Relaxed structures from a DFT study of the aqueous cleavage of the Si-O bond of Si(OSiH3)2Cl-OSiH3 (a cluster model of SiO2) by acid hydrolysis with H3O⁺; 3 further explicit waters

They can include metastable forms and fragments. Learned potentials proposed many of the starting structures.

The reactants' complex (1 Cl, 18 H, 7 O and 4 Si atoms, charge +1, singlet), relaxed in B3LYP-D4 in a continuum of water:
30
pbc="F F F"
Si -2.974 0.218 1.348
O -1.573 -0.42 0.692
Si -0.9 -0.843 -0.715
Cl -2.195 -2.084 -1.733
O 0.482 -1.633 -0.445
Si 1.086 -3.083 0.133
O -0.621 0.473 -1.608
Si -0.258 0.968 -3.164
O -0.427 2.682 0.382
O 2.64 0.374 -0.781
O 0.651 -0.483 2.639
O 1.65 1.486 1.315
H -3.5 1.261 0.441
H -2.601 0.785 2.66
H -3.957 -0.876 1.505
H 1.053 -4.073 -0.965
H 0.25 -3.537 1.265
H 2.474 -2.817 0.562
H -1.485 0.877 -3.986
H 0.205 2.367 -3.057
H 0.801 0.094 -3.714
H -0.631 2.158 -0.414
H 3.551 0.052 -0.688
H 2.099 1.057 0.5
H -0.214 -0.601 2.206
H 2.09 -0.426 -0.864
H 0.451 -0.296 3.57
H 0.844 2.011 0.963
H 1.279 0.723 1.889
H -0.271 3.586 0.063

The products' complex (1 Cl, 18 H, 7 O and 4 Si atoms, charge +1, singlet), relaxed in B3LYP-D4 in a continuum of water:
30
pbc="F F F"
Si 2.336 -1.995 -1.254
O 1.345 -1.896 0.069
Si -0.121 -1.656 0.681
Cl -0.664 -3.34 1.752
O -1.213 -1.412 -0.472
Si -2.673 -1.605 -1.221
O 1.646 1.447 0.652
Si 3.303 1.474 0.84
O -2.288 0.978 1.993
O -0.023 -0.383 1.69
O 0.18 1.695 -1.435
O -2.149 1.79 -0.616
H 1.734 -2.914 -2.248
H 3.642 -2.513 -0.795
H 2.493 -0.646 -1.843
H -3.744 -1.033 -0.374
H -2.918 -3.052 -1.428
H -2.609 -0.908 -2.523
H 3.658 2.068 2.15
H 3.818 2.308 -0.267
H 3.853 0.1 0.759
H -2.297 1.68 2.663
H 0.813 1.609 -0.634
H -3.069 0.431 2.181
H 1.097 0.808 1.177
H -0.864 0.112 1.901
H -0.835 1.732 -1.069
H 0.283 0.894 -1.979
H -2.507 2.688 -0.689
H -2.228 1.538 0.339

An intermediate (1 Cl, 18 H, 7 O and 4 Si atoms, charge +1, singlet), relaxed in B3LYP-D4 in a continuum of water:
30
pbc="F F F"
Si -2.618 1.602 1.523
O -1.491 0.97 0.493
Si -0.6 -0.347 0.165
Cl -1.466 -1.556 1.855
O -1.01 -1.451 -0.962
Si -1.782 -2.899 -1.199
O 0.206 0.593 -1.245
Si 0.474 -0.02 -2.816
O 1.166 2.916 -0.687
O 2.868 0.953 0.256
O 1.652 -1.632 2.982
O 0.939 -0.434 0.869
H -2.861 2.99 1.068
H -2.104 1.615 2.911
H -3.877 0.826 1.451
H -1.702 -3.161 -2.653
H -3.198 -2.8 -0.781
H -1.096 -3.978 -0.455
H -0.812 -0.194 -3.514
H 1.278 1.041 -3.459
H 1.237 -1.277 -2.718
H 1.347 3.501 -1.442
H 3.415 1.128 1.04
H 0.642 3.443 -0.061
H 0.989 -2.249 3.332
H 2.487 1.82 -0.016
H 2.436 -2.177 2.802
H 1.163 -0.953 1.738
H 1.804 0.179 0.578
H 0.512 1.549 -1.055

An intermediate (1 Cl, 18 H, 7 O and 4 Si atoms, charge +1, singlet), relaxed in B3LYP-D4 in a continuum of water:
30
pbc="F F F"
Si 0.963 -3.071 2.076
O 0.433 -1.813 1.142
Si 0.825 -0.845 -0.114
Cl 2.872 -1.867 -0.402
O 0.343 -1.194 -1.627
Si 0.816 -1.853 -3.065
O -0.797 0.028 0.185
Si -1.845 -0.217 1.508
O -1.165 3.659 0.124
O -1.56 1.634 -1.674
O 0.75 2.731 1.375
O 1.58 0.613 0.172
H 1.179 -4.278 1.248
H 2.207 -2.705 2.789
H -0.117 -3.324 3.058
H -0.324 -1.677 -3.994
H 1.108 -3.296 -2.908
H 2.002 -1.147 -3.6
H -2.9 0.798 1.301
H -1.102 0.038 2.754
H -2.412 -1.577 1.461
H -1.362 3.029 -0.613
H -0.939 4.505 -0.295
H 0.46 2.496 2.275
H -2.452 1.452 -2.015
H -0.971 1.607 -2.447
H -0.09 3.145 0.835
H 1.057 1.875 0.912
H 2.549 0.605 0.106
H -1.11 0.648 -0.566

An intermediate (1 Cl, 18 H, 7 O and 4 Si atoms, charge +1, singlet), relaxed in B3LYP-D4 in a continuum of water:
30
pbc="F F F"
Si 0 -2.376 1.518
O 0.68 -1.282 0.485
Si 0.458 -0.49 -0.915
Cl -1.231 -1.906 -1.575
O 1.307 -0.753 -2.273
Si 1.341 -1.605 -3.69
O -0.56 0.818 -0.885
Si -1.769 1.355 -1.915
O -0.631 1.962 1.563
O 1.913 0.624 -0.344
O -2.46 0.768 2.835
O 1.808 1.356 2.234
H -1.404 -2.006 1.815
H 0.799 -2.319 2.763
H 0.058 -3.741 0.95
H 2.601 -1.22 -4.367
H 1.347 -3.06 -3.422
H 0.19 -1.245 -4.547
H -1.769 2.829 -1.783
H -3.079 0.816 -1.494
H -1.449 0.959 -3.302
H -0.621 1.577 0.641
H -1.358 1.455 2.111
H -2.404 -0.197 2.728
H 1.937 0.911 0.612
H 2.127 1.395 -0.896
H 0.283 1.768 1.952
H 2.391 2.068 2.546
H -2.428 0.92 3.795
H 1.923 0.621 2.861

An intermediate (1 Cl, 18 H, 7 O and 4 Si atoms, charge +1, singlet), relaxed in B3LYP-D4 in a continuum of water:
30
pbc="F F F"
Si -1.991 -1.193 1.685
O -1.025 -0.901 0.307
Si 0.662 -0.076 0.312
Cl 2.623 1.02 0.356
O 1.198 -1.244 -0.681
Si 2.484 -1.738 -1.594
O 0.602 -0.235 1.933
Si 1.414 0.097 3.34
O 0.918 3.484 -1.09
O -0.091 1.263 -0.405
O -2.309 1.265 -1.449
O -2.024 -1.423 -2.009
H -2.202 0.076 2.403
H -1.36 -2.221 2.532
H -3.257 -1.694 1.109
H 3.644 -2.049 -0.729
H 2.043 -2.964 -2.299
H 2.847 -0.697 -2.583
H 1.573 1.557 3.512
H 0.57 -0.449 4.427
H 2.734 -0.572 3.342
H -1.395 -1.194 -0.598
H 1.661 3.796 -0.546
H 0.241 4.178 -1.016
H -1.095 1.264 -0.856
H 0.387 2.15 -0.643
H -2.334 1.906 -2.179
H -2.39 0.374 -1.86
H -2.745 -2.073 -2.042
H -1.38 -1.706 -2.68
